Relaxed crystal structures

Ba2Sr2Au3 (I213), relaxed in r2SCAN+rVV10:
{"group": "I2_13", "cell": {"a": 9.767}, "sites": [["Ba", "8a", 0.315, 0.315, 0.315], ["Sr", "8a", 0.0651, 0.0651, 0.0651], ["Au", "12b", 0.3638, 0, 0.25]]}

BaAu (Pnma), relaxed in r2SCAN+rVV10:
{"group": "Pnma", "cell": {"a": 8.284, "b": 4.964, "c": 6.334}, "sites": [["Ba", "4c", 0.1852, 0.25, 0.1389], ["Au", "4c", 0.0377, 0.25, 0.6372]]}

Sr7Au3 (P63mc), relaxed in r2SCAN+rVV10:
{"group": "P6_3mc", "cell": {"a": 11.018, "c": 7.167}, "sites": [["Sr", "2b", "1/3", "2/3", 0], ["Sr", "6c", 0.1247, 0.8753, 0.2042], ["Sr", "6c", 0.4581, 0.5419, 0.5266], ["Au", "6c", 0.1885, 0.8115, 0.7918]]}

BaAu2 (P6/mmm), relaxed in r2SCAN+rVV10:
{"group": "P6/mmm", "cell": {"a": 4.82, "c": 4.115}, "sites": [["Ba", "1a", 0, 0, 0], ["Au", "2d", "1/3", "2/3", 0.5]]}

Ba3Au2 (R-3), relaxed in r2SCAN+rVV10:
{"group": "R-3", "cell": {"a": 9.967, "c": 19.297}, "sites": [["Ba", "3a", 0, 0, 0], ["Ba", "6c", 0, 0, 0.1979], ["Ba", "18f", 0.0052, 0.261, 0.592], ["Au", "18f", 0.022, 0.6152, 0.5705]]}

Ba3Au2 (R-3), relaxed in PBEsol:
{"group": "R-3", "cell": {"a": 9.941, "c": 18.85}, "sites": [["Ba", "3a", 0, 0, 0], ["Ba", "6c", 0, 0, 0.2003], ["Ba", "18f", 0.0098, 0.2641, 0.5926], ["Au", "18f", 0.0232, 0.6118, 0.5684]]}

Sr3Au2 (R-3), relaxed in r2SCAN+rVV10:
{"group": "R-3", "cell": {"a": 9.582, "c": 18.416}, "sites": [["Sr", "3a", 0, 0, 0], ["Sr", "6c", 0, 0, 0.2009], ["Sr", "18f", 0.0109, 0.2612, 0.5933], ["Au", "18f", 0.0238, 0.6113, 0.5671]]}

SrAu2 (Imma), relaxed in r2SCAN+rVV10:
{"group": "Imma", "cell": {"a": 4.739, "b": 7.428, "c": 8.215}, "sites": [["Sr", "4e", 0, 0.25, 0.0399], ["Au", "8h", 0, 0.0449, 0.6632]]}

Sr3Au11 (Immm), relaxed in r2SCAN+rVV10:
{"group": "Immm", "cell": {"a": 4.55, "b": 9.935, "c": 13.534}, "sites": [["Sr", "2a", 0, 0, 0], ["Sr", "4i", 0, 0, 0.3052], ["Au", "2d", 0.5, 0, 0.5], ["Au", "4h", 0, 0.194, 0.5], ["Au", "8l", 0, 0.2787, 0.1251], ["Au", "8l", 0, 0.3641, 0.3303]]}

BaAu5 (P6/mmm), relaxed in r2SCAN+rVV10:
{"group": "P6/mmm", "cell": {"a": 5.769, "c": 4.532}, "sites": [["Ba", "1a", 0, 0, 0], ["Au", "2c", "1/3", "2/3", 0], ["Au", "3g", 0.5, 0, 0.5]]}

SrAu5 (P6/mmm), relaxed in r2SCAN+rVV10:
{"group": "P6/mmm", "cell": {"a": 5.619, "c": 4.592}, "sites": [["Sr", "1a", 0, 0, 0], ["Au", "2c", "1/3", "2/3", 0], ["Au", "3g", 0.5, 0, 0.5]]}

Sr2Au17 (R-3m), relaxed in r2SCAN+rVV10:
{"group": "R-3m", "cell": {"a": 9.61, "c": 13.951}, "sites": [["Sr", "6c", 0, 0, 0.3392], ["Au", "6c", 0, 0, 0.1009], ["Au", "9d", 0.5, 0, 0.5], ["Au", "18f", 0.3071, 0, 0], ["Au", "18h", 0.4979, 0.5021, 0.1542]]}
